Relaxed crystal structures

AsPS3 (P21/c), relaxed in r2SCAN+rVV10:
{"group": "P2_1/n", "cell": {"a": 11.124, "b": 9.606, "c": 4.324, "beta": 89.57}, "sites": [["As", "4e", 0.2575, 0.1845, 0.8793], ["P", "4e", 0.4756, 0.3116, 0.3616], ["S", "4e", 0.3979, 0.1224, 0.5217], ["S", "4e", 0.3439, 0.3865, 0.0495], ["S", "4e", 0.1125, 0.2897, 0.5877]]}

Ge2P2S6 (R-3), relaxed in r2SCAN+rVV10:
{"group": "R-3", "cell": {"a": 6.295, "c": 19.342}, "sites": [["Ge", "6c", 0, 0, 0.1663], ["P", "6c", 0, 0, 0.4429], ["S", "18f", 0.315, 0.9673, 0.0801]]}

Sn2P2Se6 (R-3), relaxed in r2SCAN:
{"group": "R-3", "cell": {"a": 6.926, "c": 20.875}, "sites": [["Sn", "6c", 0, 0, 0.1836], ["P", "6c", 0, 0, 0.4463], ["Se", "18f", 0.265, 0.9309, 0.0826]]}

Zn2P2S6 (P-1), relaxed in r2SCAN+rVV10:
{"group": "P-1", "cell": {"a": 6.132, "b": 5.958, "c": 7.337, "alpha": 75.19, "beta": 80.64, "gamma": 119.4}, "sites": [["Zn", "2i", 0.2541, 0.5224, 0.1133], ["P", "2i", 0.9294, 0.8724, 0.1638], ["S", "2i", 0.2237, 0.8366, 0.2247], ["S", "2i", 0.6016, 0.4886, 0.2102], ["S", "2i", 0.8506, 0.0851, 0.3034]]}

Si3PH (P3m1), relaxed in r2SCAN+rVV10:
{"group": "P3m1", "cell": {"a": 3.69, "c": 7.972}, "sites": [["P", "1a", 0, 0, 0.1], ["Si", "1b", "1/3", "2/3", 0.2178], ["Si", "1b", "1/3", "2/3", 0.5105], ["Si", "1c", "2/3", "1/3", 0.6142], ["H", "1c", "2/3", "1/3", 0.8011]]}

Hg2P2Se6 (C2/m), relaxed in r2SCAN+rVV10:
{"group": "C2/m", "cell": {"a": 6.44, "b": 11.916, "c": 7.185, "beta": 100}, "sites": [["Hg", "4g", 0, 0.1421, 0], ["P", "4i", 0.4468, 0, 0.8382], ["Se", "4i", 0.2787, 0, 0.2927], ["Se", "8j", 0.239, 0.3452, 0.2358]]}

Hg2P2Se6 (C2/c), relaxed in r2SCAN+rVV10:
{"group": "C2/c", "cell": {"a": 50.37, "b": 6.389, "c": 14.783, "beta": 113.85}, "sites": [["Hg", "8f", 0.9639, 0.5199, -0.0225], ["Hg", "8f", 0.0889, 0.9096, -0.0078], ["Hg", "8f", 0.2247, 0.2503, 0.0498], ["Hg", "8f", 0.3399, 0.6344, -0.0549], ["P", "8f", 0.0078, 0.9739, 0.0839], ["P", "8f", 0.1336, 0.3608, 0.1087], ["P", "8f", 0.2649, 0.7225, 0.0812], ["P", "8f", 0.3811, 0.0866, 0.0584], ["Se", "8f", 0.9726, 0.8063, 0.107], ["Se", "8f", 0.0991, 0.1823, 0.1297], ["Se", "8f", 0.2391, 0.5799, 0.1562], ["Se", "8f", 0.3452, 0.9148, 0.0731], ["Se", "8f", 0.0497, 0.8019, 0.1348], ["Se", "8f", 0.1764, 0.1991, 0.1561], ["Se", "8f", 0.3014, 0.5264, 0.0816], ["Se", "8f", 0.4237, 0.9218, 0.1149], ["Se", "8f", 0.0149, 0.2711, 0.1564], ["Se", "8f", 0.1377, 0.6566, 0.1817], ["Se", "8f", 0.2811, 0.0228, 0.1447], ["Se", "8f", 0.3863, 0.3847, 0.1308]]}

Cd2P2Se6 (C2/c), relaxed in r2SCAN+rVV10:
{"group": "C2/c", "cell": {"a": 45.419, "b": 6.557, "c": 15.383, "beta": 114.47}, "sites": [["Cd", "8f", 0.9575, 0.5502, 0.0019], ["Cd", "8f", 0.0866, 0.9143, 0.029], ["Cd", "8f", 0.211, 0.2864, 0.0202], ["Cd", "8f", 0.3309, 0.6812, -0.0099], ["P", "8f", 0.0098, 1.0047, 0.0806], ["P", "8f", 0.1388, 0.3732, 0.0984], ["P", "8f", 0.263, 0.7515, 0.0805], ["P", "8f", 0.3836, 0.1376, 0.0631], ["Se", "8f", 0.9719, 0.8913, 0.1187], ["Se", "8f", 0.1033, 0.2534, 0.1457], ["Se", "8f", 0.231, 0.6236, 0.1395], ["Se", "8f", 0.3485, 1.0189, 0.1115], ["Se", "8f", 0.0529, 0.8047, 0.1347], ["Se", "8f", 0.1829, 0.184, 0.1435], ["Se", "8f", 0.3061, 0.5547, 0.1152], ["Se", "8f", 0.4264, 0.9366, 0.1125], ["Se", "8f", 0.0186, 0.3271, 0.1236], ["Se", "8f", 0.1474, 0.6973, 0.1403], ["Se", "8f", 0.2724, 0.0728, 0.1229], ["Se", "8f", 0.392, 0.4612, 0.1035]]}

HPO3 (P21), relaxed in r2SCAN+U+rVV10:
{"group": "P2_1", "cell": {"a": 4.445, "b": 4.406, "c": 5.932, "beta": 112.92}, "sites": [["P", "2a", 0.0786, 0.25, 0.1753], ["O", "2a", 0.1421, 0.0104, -0.0029], ["O", "2a", 0.4117, 0.3917, 0.3139], ["O", "2a", 0.8926, 0.1154, 0.3085], ["H", "2a", 0.6199, 0.2727, 0.3212]]}

Zn2P2S6 (C2/c), relaxed in r2SCAN+rVV10:
{"group": "C2/c", "cell": {"a": 42.141, "b": 6.132, "c": 13.723, "beta": 91.83}, "sites": [["Zn", "8f", 0.9663, 0.5708, 0.0532], ["Zn", "8f", 0.0913, 0.9503, 0.0399], ["Zn", "8f", 0.2165, 0.3297, 0.0546], ["Zn", "8f", 0.3412, 0.6984, 1.0666], ["P", "8f", 0.0066, 0.0107, 0.0789], ["P", "8f", 0.1309, 0.3887, 0.0681], ["P", "8f", 0.2552, 0.7668, 0.0803], ["P", "8f", 0.381, 0.1376, 0.0914], ["S", "8f", 0.9699, 0.8916, 0.1494], ["S", "8f", 0.0935, 0.2708, 0.1354], ["S", "8f", 0.2169, 0.6551, 0.1456], ["S", "8f", 0.3442, 0.0181, 0.1617], ["S", "8f", 0.0452, 0.815, 0.1006], ["S", "8f", 0.1688, 0.1929, 0.0999], ["S", "8f", 0.2929, 0.5744, 0.1177], ["S", "8f", 0.4199, 0.947, 0.118], ["S", "8f", 0.0135, 0.3405, 0.1025], ["S", "8f", 0.138, 0.7192, 0.0886], ["S", "8f", 0.2627, 0.0963, 0.1006], ["S", "8f", 0.3879, 0.4672, 0.1154]]}

Zn2P2Se6 (C2/c), relaxed in r2SCAN+U+rVV10:
{"group": "C2/c", "cell": {"a": 44.241, "b": 6.464, "c": 19.01, "beta": 131.61}, "sites": [["Zn", "8f", 0.9798, 0.5727, 0.0508], ["Zn", "8f", 0.1078, 0.9493, 0.0601], ["Zn", "8f", 0.2278, 0.3194, 0.0452], ["Zn", "8f", 0.3537, 0.7025, 0.0466], ["P", "8f", 0.0267, 0.012, 0.0781], ["P", "8f", 0.153, 0.3865, 0.0825], ["P", "8f", 0.2766, 0.759, 0.0778], ["P", "8f", 0.4004, 0.141, 0.0732], ["Se", "8f", 0.0067, 0.8917, 0.1468], ["Se", "8f", 0.1333, 0.272, 0.1527], ["Se", "8f", 0.2565, 0.6328, 0.1451], ["Se", "8f", 0.3802, 0.0241, 0.142], ["Se", "8f", 0.0753, 0.8097, 0.1137], ["Se", "8f", 0.2004, 0.1838, 0.1124], ["Se", "8f", 0.325, 0.5603, 0.1098], ["Se", "8f", 0.4491, 0.9386, 0.1101], ["Se", "8f", 0.0416, 0.3488, 0.1048], ["Se", "8f", 0.1687, 0.7226, 0.1108], ["Se", "8f", 0.2914, 0.0964, 0.1074], ["Se", "8f", 0.4147, 0.4795, 0.0966]]}

Hg2P2Se6 (C2/c), relaxed in r2SCAN+U+rVV10:
{"group": "C2/c", "cell": {"a": 45.914, "b": 6.817, "c": 19.93, "beta": 134.44}, "sites": [["Hg", "8f", 0.9602, 0.5896, 0.0179], ["Hg", "8f", 0.0886, 0.9628, 0.0283], ["Hg", "8f", 0.208, 0.3355, 0.0129], ["Hg", "8f", 0.3338, 0.7135, 0.0147], ["P", "8f", 0.0265, 0.0139, 0.0805], ["P", "8f", 0.1531, 0.3895, 0.0838], ["P", "8f", 0.2768, 0.7636, 0.0803], ["P", "8f", 0.4008, 0.141, 0.0765], ["Se", "8f", 0.0069, 0.9171, 0.1458], ["Se", "8f", 0.1339, 0.2966, 0.1504], ["Se", "8f", 0.2579, 0.6587, 0.1459], ["Se", "8f", 0.3837, 0.0422, 0.1468], ["Se", "8f", 0.0762, 0.8192, 0.1249], ["Se", "8f", 0.2022, 0.1972, 0.1226], ["Se", "8f", 0.327, 0.5757, 0.1226], ["Se", "8f", 0.4497, 0.9458, 0.1179], ["Se", "8f", 0.0415, 0.3298, 0.1105], ["Se", "8f", 0.1684, 0.7051, 0.1147], ["Se", "8f", 0.2909, 0.0804, 0.1108], ["Se", "8f", 0.4145, 0.4587, 0.102]]}

Zn2P2S6 (C2/c), relaxed in r2SCAN+rVV10:
{"group": "C2/c", "cell": {"a": 42.121, "b": 6.13, "c": 17.901, "beta": 129.88}, "sites": [["Zn", "8f", 0.9807, 0.575, 0.0547], ["Zn", "8f", 0.1072, 0.953, 0.0599], ["Zn", "8f", 0.229, 0.3219, 0.0494], ["Zn", "8f", 0.3549, 0.7002, 0.0514], ["P", "8f", 0.0267, 0.0144, 0.0797], ["P", "8f", 0.1523, 0.3909, 0.0816], ["P", "8f", 0.2767, 0.7606, 0.0795], ["P", "8f", 0.4013, 0.1388, 0.0774], ["S", "8f", 0.0071, 0.8983, 0.1478], ["S", "8f", 0.1332, 0.2779, 0.1513], ["S", "8f", 0.2571, 0.639, 0.1465], ["S", "8f", 0.3816, 0.0239, 0.1455], ["S", "8f", 0.0733, 0.821, 0.1115], ["S", "8f", 0.1975, 0.195, 0.108], ["S", "8f", 0.3226, 0.5675, 0.1074], ["S", "8f", 0.4479, 0.9456, 0.11], ["S", "8f", 0.0395, 0.3441, 0.1009], ["S", "8f", 0.1659, 0.7197, 0.105], ["S", "8f", 0.2897, 0.0908, 0.1038], ["S", "8f", 0.4135, 0.4699, 0.096]]}
